Relaxed surfaces of ZnHfAs2 (I-42d)

Miller indices refer to the conventional cell with roughly a = 5.8 Å, c = 11.6 Å. A slab's termination, or an adsorbate's site, needn't be the most stable one. Unless it was free, the lattice is the bulk crystal's, which may come from another functional.

A (100) slab (12 As, 6 Hf and 6 Zn atoms), relaxed in RPBE with the first 12 atoms held:
24
Lattice="5.975 0 0 0 11.9683 0 0 0 24.069" pbc="T T F"
As 1.547 4.488 10.541
As 4.481 7.48 10.488
As 1.441 10.472 10.541
As 4.481 1.496 10.594
Zn 0 0 12.034
Zn 2.988 2.992 12.034
Hf 0 5.984 12.034
Hf 2.988 8.976 12.034
As 1.494 1.496 13.475
As 4.428 4.488 13.528
As 4.534 10.472 13.528
As 1.494 7.48 13.581
As 4.075 3.836 7.46
As 2.289 1.99 7.671
Hf 0.104 2.885 9.002
Hf 3.095 11.896 9.139
Zn 5.138 9.933 9.338
Zn 3.596 5.346 9.39
Zn 2.379 5.346 14.679
Zn 0.837 9.933 14.731
Hf 2.88 11.896 14.93
Hf 5.871 2.885 15.067
As 3.686 1.99 16.398
As 1.9 3.836 16.609

A (100) slab with H added as an adsorbate (12 As, 1 H, 6 Hf and 6 Zn atoms, net moment 0.2 μB), relaxed in RPBE with the first 14 atoms held:
25
Lattice="5.975 0 0 0 11.9683 0 0 0 24.069" pbc="T T F"
As 4.075 3.836 6.21
As 2.289 1.99 6.421
Hf 0.104 2.885 7.752
Hf 3.095 11.896 7.889
Zn 3.596 5.346 8.14
Zn 5.138 9.933 8.088
As 4.481 7.48 9.238
As 4.481 1.496 9.344
As 1.547 4.488 9.291
As 1.441 10.472 9.291
Zn 0 0 10.784
Zn 2.988 2.992 10.784
Hf 0 5.984 10.784
Hf 2.988 8.976 10.784
As 1.342 1.554 12.125
As 4.54 4.424 12.293
As 4.515 10.474 12.348
As 1.596 7.368 12.389
Zn 0.795 9.688 13.061
Zn 2.478 5.167 13.503
Hf 2.786 0.027 13.62
Hf 5.872 2.826 13.902
H 1.462 10.738 14.369
As 3.76 1.823 15.263
As 1.956 3.666 15.422

A (100) slab with H added as an adsorbate (12 As, 1 H, 6 Hf and 6 Zn atoms, net moment 0.6 μB), relaxed in RPBE with the first 14 atoms held:
25
Lattice="5.975 0 0 0 11.9683 0 0 0 24.069" pbc="T T F"
As 4.075 3.836 6.21
As 2.289 1.99 6.421
Hf 0.104 2.885 7.752
Hf 3.095 11.896 7.889
Zn 3.596 5.346 8.14
Zn 5.138 9.933 8.088
As 4.481 7.48 9.238
As 4.481 1.496 9.344
As 1.547 4.488 9.291
As 1.441 10.472 9.291
Zn 0 0 10.784
Zn 2.988 2.992 10.784
Hf 0 5.984 10.784
Hf 2.988 8.976 10.784
As 1.499 1.508 12.192
As 4.444 4.46 12.278
As 1.598 7.378 12.346
As 4.49 10.512 12.292
Zn 0.719 9.665 13.064
Zn 2.439 5.225 13.532
Hf 2.805 11.86 13.742
Hf 5.853 2.81 13.844
H 5.939 4.827 15.069
As 4.426 1.143 15.183
As 1.371 4.204 15.476

A (100) slab with H added as an adsorbate (12 As, 1 H, 6 Hf and 6 Zn atoms, net moment 1 μB), relaxed in RPBE with the first 14 atoms held:
25
Lattice="5.975 0 0 0 11.9683 0 0 0 24.069" pbc="T T F"
As 4.075 3.836 6.21
As 2.289 1.99 6.421
Hf 0.104 2.885 7.752
Hf 3.095 11.896 7.889
Zn 3.596 5.346 8.14
Zn 5.138 9.933 8.088
As 4.481 7.48 9.238
As 4.481 1.496 9.344
As 1.547 4.488 9.291
As 1.441 10.472 9.291
Zn 0 0 10.784
Zn 2.988 2.992 10.784
Hf 0 5.984 10.784
Hf 2.988 8.976 10.784
As 1.275 1.655 12.143
As 4.495 4.439 12.272
As 4.601 10.402 12.297
As 1.472 7.453 12.395
Zn 0.992 10.082 13.335
Hf 2.963 0.158 13.389
Zn 2.54 5.443 13.372
Hf 5.545 2.682 13.869
As 1.826 3.637 15.056
As 3.575 1.77 15.42
H 1.705 4.259 16.453

A (100) slab (12 As, 6 Hf and 6 Zn atoms), relaxed in RPBE with the first 14 atoms held:
24
Lattice="5.975 0 0 0 11.9683 0 0 0 24.069" pbc="T T F"
As 4.075 3.836 6.21
As 2.289 1.99 6.421
Hf 0.104 2.885 7.752
Hf 3.095 11.896 7.889
Zn 3.596 5.346 8.14
Zn 5.138 9.933 8.088
As 4.481 7.48 9.238
As 4.481 1.496 9.344
As 1.547 4.488 9.291
As 1.441 10.472 9.291
Zn 0 0 10.784
Zn 2.988 2.992 10.784
Hf 0 5.984 10.784
Hf 2.988 8.976 10.784
As 1.334 1.578 12.097
As 4.536 4.425 12.298
As 4.526 10.491 12.318
As 1.516 7.429 12.369
Zn 2.454 5.279 13.424
Hf 2.797 0.019 13.535
Zn 0.874 9.901 13.46
Hf 5.867 2.836 13.892
As 3.667 1.889 15.197
As 1.937 3.788 15.366

A (001) slab (8 As, 4 Hf and 4 Zn atoms), relaxed in RPBE:
16
Lattice="5.975 0 0 0 5.975 0 0 0 26.9683" pbc="T T F"
As 1.881 1.49 7.525
Hf 3.165 5.957 8.977
Zn 0.62 2.287 9.398
As 1.449 4.549 10.366
As 4.466 1.625 10.598
Hf 0.028 0.046 12.011
Zn 3.013 3.294 11.966
As 1.563 1.67 13.388
As 4.412 4.657 13.58
Zn 2.962 0.307 15.003
Hf 5.947 3.033 14.958
As 1.509 4.612 16.37
As 4.526 1.562 16.602
Zn 5.355 5.274 17.57
Hf 2.81 2.97 17.991
As 4.094 4.477 19.443

A (001) slab with H added as an adsorbate (8 As, 1 H, 4 Hf and 4 Zn atoms, net moment 0.3 μB), relaxed in RPBE with the first 11 atoms held:
17
Lattice="5.975 0 0 0 5.975 0 0 0 26.9683" pbc="T T F"
As 1.881 1.49 6.275
Hf 3.165 5.957 7.727
Zn 0.62 2.287 8.148
As 1.449 4.549 9.116
As 4.466 1.625 9.348
Zn 3.013 3.294 10.716
Hf 0.028 0.046 10.761
As 1.563 1.67 12.138
As 4.412 4.657 12.33
Hf 5.947 3.033 13.708
Zn 2.962 0.307 13.753
As 4.337 1.768 15.347
As 1.249 4.727 15.26
Hf 3.793 4.351 15.729
Zn 5.822 0.259 16.714
H 5.277 3.774 18.274
As 4.357 5.019 18.261

A (001) slab with H added as an adsorbate (8 As, 1 H, 4 Hf and 4 Zn atoms, net moment 1 μB), relaxed in RPBE with the first 11 atoms held:
17
Lattice="5.975 0 0 0 5.975 0 0 0 26.9683" pbc="T T F"
As 1.881 1.49 6.275
Hf 3.165 5.957 7.727
Zn 0.62 2.287 8.148
As 1.449 4.549 9.116
As 4.466 1.625 9.348
Zn 3.013 3.294 10.716
Hf 0.028 0.046 10.761
As 1.563 1.67 12.138
As 4.412 4.657 12.33
Hf 5.947 3.033 13.708
Zn 2.962 0.307 13.753
H 4.694 4.114 15.124
As 1.669 4.53 15.072
As 4.718 1.26 15.304
Hf 3.558 3.279 16.375
Zn 5.742 5.247 16.432
As 4.631 4.4 18.448

A (001) slab with H added as an adsorbate (8 As, 1 H, 4 Hf and 4 Zn atoms), relaxed in RPBE with the first 11 atoms held:
17
Lattice="5.975 0 0 0 5.975 0 0 0 26.9683" pbc="T T F"
As 1.881 1.49 6.275
Hf 3.165 5.957 7.727
Zn 0.62 2.287 8.148
As 1.449 4.549 9.116
As 4.466 1.625 9.348
Zn 3.013 3.294 10.716
Hf 0.028 0.046 10.761
As 1.563 1.67 12.138
As 4.412 4.657 12.33
Hf 5.947 3.033 13.708
Zn 2.962 0.307 13.753
As 1.619 4.51 15.089
As 5.021 1.289 15.518
Hf 2.284 2.084 15.957
Zn 5.402 4.9 16.191
As 4.368 2.984 17.268
H 1.491 1.396 17.475

A (001) slab (8 As, 4 Hf and 4 Zn atoms), relaxed in RPBE with the first 11 atoms held:
16
Lattice="5.975 0 0 0 5.975 0 0 0 26.9683" pbc="T T F"
As 1.881 1.49 6.275
Hf 3.165 5.957 7.727
Zn 0.62 2.287 8.148
As 1.449 4.549 9.116
As 4.466 1.625 9.348
Zn 3.013 3.294 10.716
Hf 0.028 0.046 10.761
As 1.563 1.67 12.138
As 4.412 4.657 12.33
Hf 5.947 3.033 13.708
Zn 2.962 0.307 13.753
As 1.253 4.707 15.242
As 4.383 1.706 15.362
Hf 3.826 4.322 15.881
Zn 5.728 0.162 16.879
As 4.306 4.755 18.295
